Monoclinic NaLi3Be2Te4 from first principles

This crystal was built from Na2BeS2 (Ibam; itself a constructed crystal) by replacing 75% of the Na by Li in an ordered pattern, then replacing S by Te.

Structure relaxed by HSE06 in a DFT program. Relaxed separately: r2SCAN and the machine-learned potential PET-MAD-S 1.6.

Computing times, on virtual CPUs of a shared AMD EPYC server
Method | k-points | One run
HSE06 | 4×4×4 | 88 s on 2 CPUs
r2SCAN | 7×7×7 | 3.7 min on 1 CPU
r2SCAN+rVV10 | 7×7×7 | 1.7 min on 1 CPU
HISS | 3×3×3 | 85 s on 1 CPU
PET-MAD-S 1.6 | n/a | under 1 s on 1 CPU
One run is the wall time to compute the 10-atom cell from scratch, at fixed geometry with those k-points, plus any analysis of its bands, orbitals and charges, which differs between methods. Semilocal runs correct the energies, forces and stresses of HSE06 and HISS for a coarse k-mesh, and a single run's time leaves them out.

Spin-orbit coupling is left out of the properties listed below, though the crystal holds Te.

The crystal is monoclinic (Cm). Its primitive cell in POSCAR format:
NaLi3Be2Te4
1.0
-3.2641 5.8305 3.0599
3.2641 -5.8305 3.0599
3.2003 5.795 -3.0599
Be Li Na Te
2 3 1 4
Direct
0.7486 0.7478 0.9964
0.2487 0.2478 0.9964
0.8729 0.6623 0.5351
0.1274 0.3401 0.4675
0.3695 0.8375 0.207
0.6329 0.1686 0.8014
0.622 0.6976 0.3196
0.3714 0.2914 0.6629
0.8907 0.2224 0.1131
0.116 0.7846 0.9005

Li has 6 Te at 2.85 to 3.62 Å.

Band gap (eV): HSE06 gives 2.81, r2SCAN gives 2.48
Formation energy (eV/atom): HSE06 gives −0.795, r2SCAN gives −0.808, PET-MAD-S 1.6 gives −0.821
Volume per atom (Å³): HSE06 gives 22.99, r2SCAN gives 23.29, PET-MAD-S 1.6 gives 23.22
Harmonic-mean electron mass (m_e): r2SCAN gives 0.680
Harmonic-mean hole mass (m_e): r2SCAN gives 0.50

In HSE06 the gap is indirect.

At 0 K, HSE06 finds no imaginary vibration at the zone centre, though the hybrid HISS in a DFT program finds almost no stiffness against one strain.